Relaxed point defects in Sr5Bi2Sb2 (Cmce)

Each is one defect in a periodic cell, named by the atoms that it adds and removes. Nearby atoms may have rearranged, and its site needn't be the most stable one. Unless it was free, the lattice is the bulk crystal's, which may come from another functional.

One interstitial H atom (Bi12HSb12Sr30, charge -1), loosely relaxed in r2SCAN+rVV10:
55
Lattice="0 -8.6974 8.7167 8.5787 4.3487 8.7167 -8.5787 4.3487 8.7167" pbc="T T T"
Sb 0.01 -1.027 3.316
Sb -0.012 1.029 5.381
Sr -2.469 -1.459 5.792
Sr 2.487 -1.501 5.81
Sr 2.455 2.848 7.249
Sr -2.435 2.89 7.262
Sb -0.03 -3.382 7.616
Bi -3.408 0.002 8.701
Sr -0.001 -0.05 8.717
Bi 3.404 -0.03 8.75
Bi -5.137 4.319 8.725
Sb 0.028 -5.494 9.623
Sb 0.031 3.302 9.747
Sr -2.411 -2.891 10.136
Sr 2.38 -2.936 10.126
Sr -6.095 1.452 10.16
Sr 6.069 1.487 10.172
H -0.026 -2.704 10.955
Sr -2.48 -7.2 11.594
Sr 2.46 -7.233 11.615
Sr 2.403 1.42 11.675
Sr -2.423 1.455 11.655
Sb -0.002 -1.108 12.056
Sr -0.003 -4.339 12.959
Bi -5.14 -0.016 13.043
Bi 3.432 4.338 13.034
Bi -3.414 -4.322 13.093
Bi 3.411 -4.34 13.052
Bi 5.137 0.013 13.092
Sr 0 4.347 13.105
Bi -3.437 4.358 13.079
Sb -0.005 1.204 14.252
Sr -2.39 -1.408 14.495
Sr 2.408 -1.439 14.515
Sr 2.485 7.205 14.51
Sr -6.075 -1.523 15.945
Sr 6.095 -1.486 15.958
Sr -2.416 2.906 15.994
Sr 2.438 2.865 15.98
Sb -0.031 -3.327 16.375
Sb -0.032 5.415 16.434
Bi 5.134 -4.355 17.398
Bi -3.44 0.007 17.405
Sr -0.002 0.046 17.417
Sr -0.001 8.664 17.409
Bi 3.437 -0.022 17.452
Sb 0.024 3.36 18.502
Sr -2.46 -2.865 18.867
Sr 2.434 -2.905 18.853
Sr -2.506 1.497 20.317
Sr 2.477 1.454 20.333
Sb 0.006 -1.025 20.735
Sr -0.003 4.343 21.782
Sb -0.01 1.022 22.817
Sr -2.469 -1.457 23.209

One interstitial H atom (Bi12HSb12Sr30, atomic moments summing to 0.7 μB), loosely relaxed in r2SCAN+rVV10:
55
Lattice="0 -8.6974 8.7167 8.5787 4.3487 8.7167 -8.5787 4.3487 8.7167" pbc="T T T"
Sr -0.003 -0.002 0.101
Sr -2.396 1.435 2.911
Sr 2.376 1.413 2.918
Sb 0.015 -1.124 3.403
Sr -0.002 -4.35 4.422
Sb -0.015 0.998 5.409
Sr -2.413 -1.489 5.848
Sr 2.426 -1.512 5.858
Sr 2.464 2.825 7.261
Sr -2.456 2.851 7.271
Sb -0.007 -3.164 7.581
Bi -3.466 -0.013 8.739
Sr 0 -0.032 8.704
Bi -5.129 4.348 8.727
Bi 3.461 -0.023 8.771
Sb 0.002 -5.499 9.741
Sb 0.016 3.304 9.758
Sr -2.415 -2.916 10.144
Sr 2.397 -2.941 10.13
Sr -6.133 1.469 10.2
Sr 6.117 1.486 10.211
H -0.018 -7.108 10.793
Sr 2.451 1.44 11.646
Sr -2.465 1.461 11.631
Sb 0.014 -1.056 12.06
Bi 3.435 -4.397 13.038
Bi -3.443 -4.387 13.071
Sr -0.003 -4.405 13.065
Bi -5.122 -0.022 13.079
Bi 5.12 -0.012 13.115
Bi -3.456 4.34 13.103
Sr -0.002 4.338 13.087
Bi 3.451 4.328 13.081
Sb -0.018 1.007 14.12
Sr -2.473 -1.506 14.538
Sr -2.45 7.232 14.538
Sr 2.481 -1.53 14.554
Sr 2.456 7.212 14.551
Sr -6.18 -1.453 16
Sr 6.188 -1.435 16.016
Sr -2.457 2.884 15.991
Sr 2.469 2.854 15.984
Sb -0.022 -3.337 16.403
Sb -0.019 5.376 16.421
Bi 5.126 -4.345 17.415
Bi -3.448 -0.002 17.416
Sr -0.002 -0.014 17.439
Bi 3.443 -0.02 17.452
Sb 0.018 3.312 18.487
Sr -2.485 -2.867 18.916
Sr 2.467 -2.898 18.909
Sr -2.487 1.487 20.331
Sr 2.469 1.463 20.344
Sb 0.012 -1.034 20.76
Sb -0.014 1.004 22.842

One interstitial H atom (Bi24HSb24Sr60, charge +1), relaxed in r2SCAN+rVV10:
109
Lattice="17.1575 0 0 0 0 -17.4333 8.5787 13.0461 -8.7167" pbc="T T T"
Bi 12.032 13.022 -26.087
Sb 17.147 12.018 -25.109
Sr 14.679 10.123 -23.269
Sr 19.63 10.161 -23.236
H 14.841 12.593 -23.014
Sb 8.564 11.995 -22.832
Sr 8.566 8.672 -21.812
Bi 12.015 8.686 -21.82
Bi 22.312 8.692 -21.793
Bi 20.57 13.041 -21.803
Sb 8.595 5.374 -20.763
Sb 17.153 9.74 -20.769
Sr 23.258 11.578 -20.364
Sr 14.696 7.22 -20.345
Sr 19.638 7.218 -20.348
Sr 10.957 11.461 -20.34
Sr 2.491 2.854 -18.885
Sr 14.695 2.878 -18.883
Sr 6.117 7.234 -18.88
Sr 11.061 7.208 -18.888
Sr 19.641 11.567 -18.882
Sr 14.751 11.49 -18.808
Sb 17.185 5.354 -18.474
Sb 8.582 9.722 -18.479
Bi 5.166 4.352 -17.459
Sr 8.59 4.346 -17.44
Bi 12.009 4.335 -17.43
Bi 13.741 8.659 -17.416
Sr 17.181 8.669 -17.427
Bi 20.59 8.687 -17.431
Sb 17.149 3.313 -16.399
Sb 8.596 7.678 -16.412
Sb 17.171 12.011 -16.394
Sr 6.11 1.515 -15.985
Sr 11.051 1.453 -15.998
Sr 14.7 5.793 -15.987
Sr 19.641 5.8 -15.996
Sr 11.084 10.191 -16.011
Sr 23.275 10.171 -15.996
Sr 2.388 1.493 -14.555
Sr 14.676 1.464 -14.528
Sr 6.119 5.825 -14.541
Sr 11.068 5.816 -14.528
Sr 14.706 10.14 -14.51
Sr 19.646 10.156 -14.518
Sb 8.565 3.307 -14.105
Sb 17.168 7.653 -14.104
Sb 8.61 12.025 -14.142
Sr 8.59 0.003 -13.068
Bi 3.445 4.317 -13.084
Bi 13.74 4.341 -13.071
Sr 17.156 4.35 -13.073
Sr 8.596 8.706 -13.094
Bi 12.004 8.7 -13.093
Bi 22.331 8.692 -13.077
Bi 13.734 13.038 -13.106
Sr 17.172 13.04 -13.081
Bi 20.591 13.044 -13.087
Bi 5.082 0.091 -12.86
Sb 17.168 1.02 -12.07
Sb 8.6 5.382 -12.059
Sb 17.18 9.72 -12.056
Sr 23.281 11.583 -11.65
Sr 11.059 2.87 -11.631
Sr 6.168 2.993 -11.57
Sr 14.691 7.229 -11.646
Sr 19.648 7.219 -11.636
Sr 11.073 11.569 -11.627
Sr 2.455 2.947 -10.156
Sr 14.694 2.888 -10.159
Sr 6.113 7.249 -10.154
Sr 11.059 7.219 -10.183
Sr 14.698 11.579 -10.168
Sr 19.641 11.568 -10.175
Sb 8.602 1.018 -9.752
Sb 17.167 5.38 -9.752
Sb 8.593 9.715 -9.769
Bi 3.483 0.04 -8.874
Bi 13.748 0 -8.733
Sr 17.157 0.018 -8.744
Bi 12.007 4.348 -8.718
Bi 5.161 4.372 -8.696
Sr 8.599 4.353 -8.702
Bi 13.743 8.692 -8.741
Sr 17.164 8.697 -8.733
Bi 20.575 8.698 -8.715
Sr 8.577 13.026 -8.729
Bi 22.322 13.043 -8.736
Sb 17.158 3.329 -7.68
Sb 8.571 7.667 -7.692
Sr 6.142 1.476 -7.292
Sr 11.064 1.462 -7.282
Sr 14.686 5.817 -7.275
Sr 19.629 5.83 -7.261
Sr 11.029 10.118 -7.302
Sr 23.261 10.165 -7.278
Sr 2.497 1.49 -5.854
Sr 14.7 1.47 -5.814
Sr 6.108 5.813 -5.792
Sr 11.059 5.798 -5.805
Sb 8.583 3.316 -5.385
Sb 17.143 7.672 -5.383
Bi 3.421 4.343 -4.362
Bi 13.747 4.344 -4.358
Sr 17.167 4.336 -4.361
Sb 17.198 1.015 -3.347
Sr 6.113 2.879 -2.935
Sr 11.066 2.871 -2.916
Sb 8.575 1.014 -1.031
